Relaxed structures from a DFT study of the ligand transfer F* + HCl → Cl* + HF, which hands Cl to a top Hf atom (originally bonded to 6 F) on HfF4(100)

They can include metastable forms and reference structures, such as a clean host or a free molecule. Learned potentials proposed many of the starting structures, and made any amorphous part.

A slab (128 F and 32 Hf atoms), relaxed in r2SCAN+rVV10 with the first 54 atoms held:
160
Lattice="12.5099 0 0 -3.1301 12.1119 0 0 0 27.5" pbc="T T F"
F 6.862 3.337 6
F -0.847 4.198 6.009
F -0.958 9.393 6
F 3.844 10.254 6.009
F 12.185 1.041 6.611
F 3.534 3.062 6.595
F 4.365 7.097 6.611
F 8.224 9.118 6.595
F 9.27 5.714 6.898
F 1.45 11.769 6.898
F 7.005 0.626 7.086
F -0.815 6.682 7.086
F 9.272 3.13 7.294
F 1.452 9.186 7.294
Hf 7.364 2.529 7.61
Hf 10.753 4.718 7.566
Hf -0.456 8.585 7.61
Hf 2.933 10.774 7.566
F 1.586 2.205 8.095
F 6.276 8.261 8.095
F 4.196 5.037 8.199
F 8.885 11.093 8.199
F 5.468 2.561 8.308
F 10.158 8.617 8.308
F 11.482 2.902 8.389
F 3.661 8.958 8.389
Hf -0.117 1.059 8.47
Hf 3.429 3.119 8.461
Hf 4.573 7.115 8.47
Hf 8.118 9.175 8.461
F 7.421 4.031 8.985
F -0.319 5.206 9.028
F -0.399 10.087 8.985
F 4.371 11.262 9.028
F 1.973 4.347 9.243
F 6.662 10.404 9.243
F 10.512 0.708 9.254
F 3.602 1.217 9.28
F 8.157 1.512 9.276
F 6.129 6.044 9.302
F 2.691 6.764 9.254
F 8.292 7.274 9.28
F 0.337 7.568 9.277
F -1.691 12.1 9.302
F 9.638 5.04 9.384
F 1.818 11.096 9.384
F 0.243 1.979 10.409
F 4.248 3.604 10.396
Hf 7.881 5.522 10.368
Hf 1.084 5.927 10.354
F 4.932 8.034 10.409
F 8.938 9.661 10.396
Hf 0.06 11.578 10.368
Hf 5.774 11.983 10.354
F 7.153 0.31 11.407
F 6.284 4.601 11.411
F 2.779 5.4 11.415
F -0.667 6.365 11.407
F -1.535 10.657 11.411
F 7.469 11.456 11.415
F 4.663 0.393 11.501
F 2.289 0.924 11.52
F 9.437 1.51 11.522
F 8.66 3.915 11.466
F 0.611 4.204 11.455
F 9.353 6.449 11.501
F 6.978 6.98 11.52
F 1.617 7.565 11.522
F 0.841 9.971 11.467
F 5.3 10.26 11.454
F 0.002 0.391 12.344
Hf 0.915 2.272 12.334
Hf 4.385 4.428 12.311
F 4.691 6.447 12.346
Hf 5.604 8.328 12.334
Hf 9.075 10.484 12.311
F 2.783 3.085 12.368
F 7.473 9.141 12.368
F 5.167 2.572 12.733
F 11.425 2.575 12.709
F 3.604 8.632 12.708
F 9.858 8.629 12.733
Hf 5.962 0.712 13.108
F 7.554 2.068 13.097
Hf 9.432 2.869 13.131
F 10.333 4.755 13.072
Hf 10.652 6.768 13.108
F -0.266 8.123 13.096
Hf 1.612 8.924 13.131
F 2.512 10.812 13.075
F 0.898 3.61 13.94
F 5.702 4.764 13.92
F -0.21 5.776 13.923
F 5.588 9.665 13.94
F -2.118 10.82 13.92
F 4.482 11.832 13.92
F 4.014 0.523 13.986
F 9.74 0.987 14.031
F 1.601 1.22 14.035
F 8.09 4.182 14.024
F 3.179 4.914 13.975
F 8.706 6.579 13.987
F 1.92 7.042 14.031
F 6.293 7.275 14.034
F 0.269 10.236 14.026
F 7.868 10.971 13.973
F 6.077 1.434 15.032
F 10.194 3.209 15.046
F -1.742 7.493 15.033
F 2.374 9.263 15.046
Hf 1.428 5.266 15.075
Hf 7.156 5.69 15.088
Hf 6.117 11.323 15.073
Hf -0.665 11.746 15.088
F 8.305 0.776 16.14
F 2.333 3.683 16.057
F 0.485 6.833 16.14
F 7.024 9.741 16.055
F 6.747 3.922 16.185
F -0.164 4.431 16.162
F 8.905 5.224 16.2
F 5.382 6.002 16.166
F -1.073 9.98 16.187
F 4.524 10.485 16.16
F 1.087 11.28 16.198
F -2.44 12.058 16.166
F 2.812 1.171 16.415
F 7.504 7.231 16.411
F 10.577 0.028 16.455
F 2.755 6.082 16.461
Hf 6.878 2.014 16.972
Hf 10.46 4.122 16.98
Hf -0.942 8.071 16.972
Hf 2.64 10.178 16.981
F 11.51 2.287 17.129
F 4.866 2.436 17.051
F 3.687 8.341 17.136
F 9.556 8.493 17.055
F 8.795 2.9 17.245
F 0.975 8.957 17.245
F 6.194 0.079 17.347
F 10.883 6.135 17.346
Hf 12.015 0.46 17.831
Hf 4.199 6.515 17.833
Hf 2.926 2.687 17.875
Hf 7.614 8.745 17.874
F 4.095 4.517 18.147
F 8.783 10.575 18.15
F 5.951 7.343 18.35
F 1.257 1.288 18.355
F 1.595 3.878 18.546
F 6.28 9.934 18.539
F 6.843 2.219 18.831
F 10.547 4.032 18.846
F -0.979 8.275 18.832
F 2.723 10.092 18.847
F 11.1 0.748 19.436
F 3.659 1.931 19.43
F 8.334 7.99 19.435
F 3.323 6.8 19.459

A slab (1 Cl, 128 F, 1 H and 32 Hf atoms), relaxed in r2SCAN+rVV10 with the first 54 atoms held:
162
Lattice="12.5099 0 0 -3.1301 12.1119 0 0 0 27.5" pbc="T T F"
F 6.862 3.337 6
F -0.847 4.198 6.009
F -0.958 9.393 6
F 3.844 10.254 6.009
F 12.185 1.041 6.611
F 3.534 3.062 6.595
F 4.365 7.097 6.611
F 8.224 9.118 6.595
F 9.27 5.714 6.898
F 1.45 11.769 6.898
F 7.005 0.626 7.086
F -0.815 6.682 7.086
F 9.272 3.13 7.294
F 1.452 9.186 7.294
Hf 7.364 2.529 7.61
Hf 10.753 4.718 7.566
Hf -0.456 8.585 7.61
Hf 2.933 10.774 7.566
F 1.586 2.205 8.095
F 6.276 8.261 8.095
F 4.196 5.037 8.199
F 8.885 11.093 8.199
F 5.468 2.561 8.308
F 10.158 8.617 8.308
F 11.482 2.902 8.389
F 3.661 8.958 8.389
Hf -0.117 1.059 8.47
Hf 3.429 3.119 8.461
Hf 4.573 7.115 8.47
Hf 8.118 9.175 8.461
F 7.421 4.031 8.985
F -0.319 5.206 9.028
F -0.399 10.087 8.985
F 4.371 11.262 9.028
F 1.973 4.347 9.243
F 6.662 10.404 9.243
F 10.512 0.708 9.254
F 3.602 1.217 9.28
F 8.157 1.512 9.276
F 6.129 6.044 9.302
F 2.691 6.764 9.254
F 8.292 7.274 9.28
F 0.337 7.568 9.277
F -1.691 12.1 9.302
F 9.638 5.04 9.384
F 1.818 11.096 9.384
F 0.243 1.979 10.409
F 4.248 3.604 10.396
Hf 7.881 5.522 10.368
Hf 1.084 5.927 10.354
F 4.932 8.034 10.409
F 8.938 9.661 10.396
Hf 0.06 11.578 10.368
Hf 5.774 11.983 10.354
F 7.16 0.312 11.42
F 0.611 4.202 11.449
F 6.288 4.601 11.41
F 2.78 5.4 11.414
F -0.667 6.359 11.409
F -1.538 10.658 11.412
F 7.466 11.457 11.419
F 4.664 0.402 11.495
F 2.288 0.923 11.518
F 9.436 1.511 11.521
F 8.666 3.911 11.461
F 9.352 6.44 11.51
F 6.98 6.982 11.519
F 1.621 7.564 11.521
F 0.834 9.969 11.461
F 5.3 10.259 11.455
F 0.002 0.389 12.348
Hf 0.917 2.273 12.334
Hf 4.387 4.43 12.312
F 4.692 6.45 12.344
Hf 5.604 8.326 12.334
Hf 9.074 10.483 12.311
F 2.788 3.084 12.366
F 7.47 9.142 12.371
F 5.173 2.576 12.733
F 11.424 2.567 12.716
F 3.605 8.632 12.707
F 9.856 8.626 12.731
F 2.503 10.814 13.048
Hf 5.951 0.714 13.112
F 7.558 2.059 13.124
Hf 9.432 2.87 13.126
F 10.349 4.751 13.08
Hf 10.659 6.768 13.112
F -0.267 8.125 13.077
Hf 1.61 8.926 13.125
F 0.899 3.622 13.925
F 5.702 4.772 13.918
F -0.204 5.793 13.943
F 5.579 9.669 13.941
F -2.125 10.814 13.92
F 4.007 0.511 13.979
F 9.733 0.966 14.019
F 1.611 1.222 14.028
F 8.096 4.206 13.99
F 3.18 4.917 13.97
F 8.729 6.594 14.004
F 1.919 7.055 14.043
F 6.301 7.277 14.036
F 0.258 10.226 14.029
F 7.863 10.961 13.986
F 4.449 11.818 13.951
F 6.052 1.432 15.039
F 10.173 3.181 15.049
F -1.714 7.517 15.039
F 2.374 9.294 15.028
Hf 1.443 5.264 15.087
Hf 7.169 5.69 15.09
Hf 6.102 11.329 15.065
Hf -0.672 11.74 15.089
F 2.314 3.651 16.036
F 7.016 9.7 16.03
F 8.303 0.779 16.132
F 6.768 3.894 16.145
F -0.175 4.416 16.141
F -2.459 12.102 16.125
F 8.921 5.205 16.191
F 5.412 5.971 16.186
F 0.519 6.82 16.182
F -1.111 9.981 16.2
F 4.557 10.455 16.21
F 1.072 11.267 16.197
F 2.825 1.162 16.416
F 2.805 6.039 16.449
F 7.528 7.211 16.418
F 7.435 12.08 16.484
Hf 6.868 2.01 16.976
Hf 10.464 4.106 16.982
Hf -0.923 8.06 16.974
Hf 2.635 10.165 16.978
F 11.505 2.266 17.148
F 4.868 2.463 17.096
F 3.518 8.282 17.099
F 9.558 8.434 17.084
F 6.189 0.07 17.318
F 8.791 2.893 17.26
F 10.899 6.121 17.338
F 0.94 8.982 17.26
Hf 12.027 0.438 17.837
Hf 4.253 6.518 17.845
Hf 7.645 8.84 17.804
Hf 2.874 2.675 17.874
F 5.77 7.883 18.038
F 3.882 4.513 18.138
F 8.991 10.547 18.109
F 1.288 1.176 18.379
F 1.412 3.742 18.486
F 6.601 10.2 18.643
F 6.862 2.154 18.844
F -1.002 8.249 18.839
F 2.74 10.1 18.846
F 10.524 4.043 18.852
Cl 6.29 5.35 19.312
F 8.069 7.652 19.287
H 7.135 6.374 19.43
F 11.133 0.685 19.46
F 3.628 1.997 19.458
F 3.361 6.865 19.454

A slab (1 Cl, 128 F, 1 H and 32 Hf atoms), relaxed in r2SCAN+rVV10 with the first 54 atoms held:
162
Lattice="12.5099 0 0 -3.1301 12.1119 0 0 0 27.5" pbc="T T F"
F 6.862 3.337 6
F -0.847 4.198 6.009
F -0.958 9.393 6
F 3.844 10.254 6.009
F 12.185 1.041 6.611
F 3.534 3.062 6.595
F 4.365 7.097 6.611
F 8.224 9.118 6.595
F 9.27 5.714 6.898
F 1.45 11.769 6.898
F 7.005 0.626 7.086
F -0.815 6.682 7.086
F 9.272 3.13 7.294
F 1.452 9.186 7.294
Hf 7.364 2.529 7.61
Hf 10.753 4.718 7.566
Hf -0.456 8.585 7.61
Hf 2.933 10.774 7.566
F 1.586 2.205 8.095
F 6.276 8.261 8.095
F 4.196 5.037 8.199
F 8.885 11.093 8.199
F 5.468 2.561 8.308
F 10.158 8.617 8.308
F 11.482 2.902 8.389
F 3.661 8.958 8.389
Hf -0.117 1.059 8.47
Hf 3.429 3.119 8.461
Hf 4.573 7.115 8.47
Hf 8.118 9.175 8.461
F 7.421 4.031 8.985
F -0.319 5.206 9.028
F -0.399 10.087 8.985
F 4.371 11.262 9.028
F 1.973 4.347 9.243
F 6.662 10.404 9.243
F 10.512 0.708 9.254
F 3.602 1.217 9.28
F 8.157 1.512 9.276
F 6.129 6.044 9.302
F 2.691 6.764 9.254
F 8.292 7.274 9.28
F 0.337 7.568 9.277
F -1.691 12.1 9.302
F 9.638 5.04 9.384
F 1.818 11.096 9.384
F 0.243 1.979 10.409
F 4.248 3.604 10.396
Hf 7.881 5.522 10.368
Hf 1.084 5.927 10.354
F 4.932 8.034 10.409
F 8.938 9.661 10.396
Hf 0.06 11.578 10.368
Hf 5.774 11.983 10.354
F 7.156 0.315 11.417
F 6.287 4.599 11.412
F 2.781 5.4 11.414
F -0.67 6.358 11.403
F -1.537 10.658 11.41
F 7.469 11.458 11.413
F 4.667 0.404 11.493
F 2.29 0.925 11.517
F 9.43 1.51 11.524
F 8.669 3.911 11.46
F 0.61 4.203 11.451
F 9.35 6.437 11.513
F 6.979 6.98 11.521
F 1.62 7.562 11.524
F 0.835 9.974 11.467
F 5.298 10.262 11.452
F 0.004 0.39 12.347
Hf 0.916 2.274 12.336
Hf 4.385 4.431 12.314
F 4.691 6.451 12.345
Hf 5.603 8.328 12.333
Hf 9.074 10.484 12.31
F 2.786 3.085 12.367
F 7.469 9.143 12.367
F 5.168 2.575 12.746
F 11.422 2.568 12.72
F 3.603 8.631 12.702
F 9.855 8.626 12.727
Hf 5.953 0.71 13.104
F 7.551 2.065 13.127
Hf 9.428 2.871 13.13
F 10.349 4.753 13.092
Hf 10.661 6.769 13.109
F -0.267 8.129 13.068
Hf 1.613 8.924 13.132
F 2.505 10.811 13.052
F 0.897 3.62 13.93
F 5.696 4.782 13.92
F -0.194 5.795 13.929
F 5.571 9.672 13.931
F -2.118 10.811 13.918
F 4.45 11.823 13.947
F 4.012 0.507 13.979
F 9.728 0.971 14.019
F 1.615 1.22 14.026
F 8.09 4.22 13.979
F 3.174 4.919 13.973
F 8.73 6.603 14.012
F 6.298 7.282 14.039
F 0.266 10.218 14.046
F 7.864 10.973 13.968
F 1.919 7.057 14.052
F 6.055 1.425 15.046
F -1.704 7.516 15.029
F 2.387 9.286 15.038
F 10.145 3.181 15.062
Hf 1.435 5.268 15.092
Hf 7.168 5.702 15.089
Hf 6.108 11.322 15.067
Hf -0.672 11.738 15.089
F 2.303 3.653 16.041
F 7.026 9.715 16
F 8.294 0.78 16.132
F 6.757 3.875 16.115
F -0.194 4.422 16.136
F -2.464 12.103 16.119
F 8.896 5.195 16.203
F 5.414 5.963 16.198
F 0.507 6.816 16.186
F -1.093 9.998 16.214
F 4.538 10.469 16.202
F 1.104 11.286 16.198
F 2.809 1.152 16.417
F 7.516 7.215 16.43
F 2.801 6.05 16.459
F 7.439 12.109 16.461
Hf 6.847 2.007 16.945
F 4.84 2.443 17.039
Hf 10.449 4.106 16.991
Hf -0.94 8.065 16.975
F 9.555 8.459 17.038
Hf 2.637 10.162 16.991
F 3.556 8.287 17.145
F 11.502 2.279 17.15
F 0.946 8.978 17.249
F 8.762 2.879 17.284
F 10.879 6.122 17.335
F 6.209 0.092 17.392
Hf 12.016 0.438 17.833
Hf 7.64 8.832 17.837
Hf 2.859 2.666 17.866
Hf 4.257 6.494 17.859
F 3.894 4.489 18.12
F 5.806 7.794 18.149
F 8.974 10.563 18.116
F 1.278 1.182 18.381
F 1.416 3.747 18.495
F 6.523 10.235 18.515
F 6.719 2.41 18.817
F -0.999 8.25 18.837
F 10.505 4.04 18.86
F 2.711 10.105 18.86
H 6.3 4.041 19.254
Cl 6.416 5.348 19.312
F 11.098 0.707 19.439
F 3.654 2 19.438
F 8.225 7.956 19.399
F 3.375 6.8 19.481

A slab (1 Cl, 128 F, 1 H and 32 Hf atoms), relaxed in r2SCAN+rVV10 with the first 54 atoms held:
162
Lattice="12.5099 0 0 -3.1301 12.1119 0 0 0 27.5" pbc="T T F"
F 6.862 3.337 6
F -0.847 4.198 6.009
F -0.958 9.393 6
F 3.844 10.254 6.009
F 12.185 1.041 6.611
F 3.534 3.062 6.595
F 4.365 7.097 6.611
F 8.224 9.118 6.595
F 9.27 5.714 6.898
F 1.45 11.769 6.898
F 7.005 0.626 7.086
F -0.815 6.682 7.086
F 9.272 3.13 7.294
F 1.452 9.186 7.294
Hf 7.364 2.529 7.61
Hf 10.753 4.718 7.566
Hf -0.456 8.585 7.61
Hf 2.933 10.774 7.566
F 1.586 2.205 8.095
F 6.276 8.261 8.095
F 4.196 5.037 8.199
F 8.885 11.093 8.199
F 5.468 2.561 8.308
F 10.158 8.617 8.308
F 11.482 2.902 8.389
F 3.661 8.958 8.389
Hf -0.117 1.059 8.47
Hf 3.429 3.119 8.461
Hf 4.573 7.115 8.47
Hf 8.118 9.175 8.461
F 7.421 4.031 8.985
F -0.319 5.206 9.028
F -0.399 10.087 8.985
F 4.371 11.262 9.028
F 1.973 4.347 9.243
F 6.662 10.404 9.243
F 10.512 0.708 9.254
F 3.602 1.217 9.28
F 8.157 1.512 9.276
F 6.129 6.044 9.302
F 2.691 6.764 9.254
F 8.292 7.274 9.28
F 0.337 7.568 9.277
F -1.691 12.1 9.302
F 9.638 5.04 9.384
F 1.818 11.096 9.384
F 0.243 1.979 10.409
F 4.248 3.604 10.396
Hf 7.881 5.522 10.368
Hf 1.084 5.927 10.354
F 4.932 8.034 10.409
F 8.938 9.661 10.396
Hf 0.06 11.578 10.368
Hf 5.774 11.983 10.354
F 7.151 0.312 11.405
F 6.284 4.601 11.411
F 2.779 5.401 11.415
F -0.665 6.364 11.41
F -1.533 10.655 11.411
F 7.471 11.457 11.411
F 4.664 0.391 11.503
F 2.289 0.923 11.52
F 9.435 1.508 11.525
F 8.659 3.914 11.465
F 0.611 4.204 11.456
F 9.351 6.45 11.505
F 6.978 6.979 11.52
F 1.618 7.568 11.519
F 0.844 9.973 11.469
F 5.3 10.26 11.453
F 0.005 0.391 12.342
Hf 0.915 2.272 12.334
Hf 4.385 4.428 12.312
F 4.691 6.447 12.348
Hf 5.605 8.327 12.334
Hf 9.076 10.484 12.308
F 2.783 3.084 12.367
F 7.474 9.141 12.366
F 5.165 2.571 12.737
F 11.425 2.574 12.709
F 3.604 8.632 12.71
F 9.857 8.629 12.735
Hf 5.963 0.711 13.107
F 7.551 2.072 13.101
Hf 9.432 2.872 13.13
F 10.334 4.756 13.068
Hf 10.65 6.769 13.113
F -0.267 8.122 13.093
Hf 1.611 8.923 13.129
F 2.513 10.811 13.085
F 0.897 3.61 13.941
F 5.702 4.763 13.92
F -0.214 5.777 13.932
F 5.59 9.664 13.935
F -2.117 10.819 13.922
F 4.493 11.835 13.906
F 4.012 0.522 13.986
F 9.742 0.996 14.035
F 1.602 1.218 14.037
F 8.091 4.188 14.024
F 3.177 4.909 13.974
F 8.71 6.582 13.997
F 1.917 7.039 14.025
F 6.295 7.274 14.035
F 0.268 10.233 14.029
F 7.868 10.981 13.96
F 6.078 1.416 15.038
F 10.196 3.217 15.045
F -1.737 7.498 15.039
Hf 1.428 5.266 15.075
Hf 7.152 5.69 15.093
F 2.37 9.257 15.051
Hf 6.123 11.323 15.066
Hf -0.664 11.744 15.089
F 7.046 9.739 16.026
F 8.304 0.767 16.143
F 2.331 3.682 16.065
F 0.495 6.84 16.149
F 4.518 10.487 16.136
F 6.749 3.913 16.181
F -0.163 4.436 16.167
F 8.9 5.224 16.21
F 5.379 5.993 16.168
F -1.066 9.977 16.196
F 1.097 11.276 16.195
F -2.437 12.055 16.169
F 10.583 0.031 16.444
F 2.815 1.165 16.422
F 2.776 6.081 16.432
F 7.495 7.229 16.422
Hf 6.88 2.008 16.973
Hf 10.46 4.122 16.982
Hf -0.941 8.069 16.982
Hf 2.65 10.169 16.972
F 11.515 2.29 17.126
F 4.869 2.436 17.052
F 3.711 8.342 17.103
F 9.554 8.484 17.074
F 8.796 2.894 17.242
F 10.886 6.134 17.349
F 0.986 8.966 17.268
F 6.196 0.066 17.359
Hf 12.01 0.461 17.83
Hf 4.185 6.514 17.835
Hf 2.928 2.683 17.88
Hf 7.596 8.754 17.872
F 8.772 10.577 18.147
F 4.098 4.518 18.165
F 1.252 1.283 18.363
F 5.932 7.345 18.36
F 6.243 9.968 18.45
F 1.598 3.867 18.558
F 6.846 2.208 18.832
F 10.543 4.029 18.847
F -0.965 8.269 18.842
F 2.8 10.064 18.851
F 3.103 6.807 19.331
F 11.059 0.741 19.416
F 3.672 1.917 19.424
F 8.308 8.046 19.456
H 3.991 9.416 20.486
Cl 4.889 8.857 21.216

A slab (1 Cl, 127 F and 32 Hf atoms), relaxed in r2SCAN+rVV10 with the first 54 atoms held:
160
Lattice="12.5099 0 0 -3.1301 12.1119 0 0 0 27.5" pbc="T T F"
F 6.862 3.337 6
F -0.847 4.198 6.009
F -0.958 9.393 6
F 3.844 10.254 6.009
F 12.185 1.041 6.611
F 3.534 3.062 6.595
F 4.365 7.097 6.611
F 8.224 9.118 6.595
F 9.27 5.714 6.898
F 1.45 11.769 6.898
F 7.005 0.626 7.086
F -0.815 6.682 7.086
F 9.272 3.13 7.294
F 1.452 9.186 7.294
Hf 7.364 2.529 7.61
Hf 10.753 4.718 7.566
Hf -0.456 8.585 7.61
Hf 2.933 10.774 7.566
F 1.586 2.205 8.095
F 6.276 8.261 8.095
F 4.196 5.037 8.199
F 8.885 11.093 8.199
F 5.468 2.561 8.308
F 10.158 8.617 8.308
F 11.482 2.902 8.389
F 3.661 8.958 8.389
Hf -0.117 1.059 8.47
Hf 3.429 3.119 8.461
Hf 4.573 7.115 8.47
Hf 8.118 9.175 8.461
F 7.421 4.031 8.985
F -0.319 5.206 9.028
F -0.399 10.087 8.985
F 4.371 11.262 9.028
F 1.973 4.347 9.243
F 6.662 10.404 9.243
F 10.512 0.708 9.254
F 3.602 1.217 9.28
F 8.157 1.512 9.276
F 6.129 6.044 9.302
F 2.691 6.764 9.254
F 8.292 7.274 9.28
F 0.337 7.568 9.277
F -1.691 12.1 9.302
F 9.638 5.04 9.384
F 1.818 11.096 9.384
F 0.243 1.979 10.409
F 4.248 3.604 10.396
Hf 7.881 5.522 10.368
Hf 1.084 5.927 10.354
F 4.932 8.034 10.409
F 8.938 9.661 10.396
Hf 0.06 11.578 10.368
Hf 5.774 11.983 10.354
F 7.153 0.311 11.406
F 6.285 4.601 11.413
F 2.78 5.4 11.414
F -0.666 6.363 11.408
F -1.535 10.657 11.411
F 7.469 11.456 11.415
F 4.663 0.394 11.5
F 2.288 0.923 11.52
F 9.437 1.51 11.521
F 8.66 3.916 11.467
F 0.612 4.204 11.455
F 9.353 6.449 11.503
F 6.978 6.98 11.52
F 1.618 7.566 11.52
F 0.84 9.972 11.467
F 5.3 10.26 11.455
F 0.002 0.391 12.346
Hf 0.915 2.272 12.334
Hf 4.385 4.428 12.311
F 4.692 6.447 12.346
Hf 5.605 8.328 12.334
Hf 9.076 10.484 12.31
F 2.784 3.084 12.368
F 7.473 9.141 12.367
F 5.168 2.573 12.734
F 11.424 2.576 12.708
F 3.605 8.631 12.708
F 9.856 8.628 12.735
Hf 5.962 0.711 13.107
F 7.555 2.067 13.098
Hf 9.432 2.869 13.131
F 10.332 4.756 13.076
Hf 10.651 6.769 13.11
F -0.267 8.123 13.092
Hf 1.612 8.924 13.129
F 2.512 10.811 13.071
F 0.897 3.61 13.939
F 5.697 4.764 13.925
F -0.211 5.777 13.925
F 5.591 9.665 13.939
F -2.115 10.819 13.919
F 4.483 11.831 13.919
F 4.014 0.52 13.984
F 9.744 0.985 14.027
F 1.603 1.218 14.035
F 8.086 4.183 14.025
F 3.176 4.915 13.972
F 8.706 6.579 13.991
F 1.917 7.044 14.03
F 6.292 7.274 14.035
F 0.271 10.232 14.029
F 7.872 10.969 13.974
F 6.078 1.433 15.031
F 10.191 3.207 15.047
F -1.739 7.496 15.035
F 2.381 9.265 15.041
Hf 1.428 5.266 15.074
Hf 7.153 5.69 15.09
Hf 6.121 11.324 15.071
Hf -0.663 11.744 15.087
F 8.307 0.781 16.134
F 2.332 3.683 16.054
F 0.487 6.828 16.145
F 7.028 9.741 16.055
F 6.743 3.924 16.188
F -0.167 4.428 16.161
F 8.904 5.223 16.201
F 5.375 6.009 16.176
F -1.072 9.98 16.192
F 4.531 10.49 16.16
F 1.091 11.28 16.198
F -2.44 12.056 16.165
F 2.813 1.171 16.412
F 2.763 6.085 16.45
F 7.504 7.23 16.413
F 10.575 0.028 16.46
Hf 6.879 2.013 16.97
Hf 10.46 4.122 16.981
Hf -0.938 8.069 16.974
Hf 2.646 10.176 16.975
F 11.508 2.286 17.135
F 4.867 2.424 17.051
F 3.705 8.341 17.112
F 9.56 8.489 17.066
F 8.795 2.901 17.247
F 0.981 8.955 17.238
F 6.201 0.077 17.344
F 10.884 6.135 17.347
Hf 12.019 0.459 17.832
Hf 4.189 6.519 17.838
Hf 2.927 2.687 17.871
Hf 7.612 8.743 17.875
F 4.104 4.515 18.117
F 8.779 10.573 18.148
F 5.944 7.338 18.348
F 1.262 1.283 18.351
F 1.594 3.874 18.541
F 6.276 9.931 18.539
F 6.842 2.217 18.83
F 10.545 4.035 18.847
F -0.962 8.268 18.835
F 2.728 10.091 18.841
F 3.652 1.943 19.435
F 8.329 7.992 19.439
F 11.136 0.744 19.455
Cl 3.049 6.871 19.808
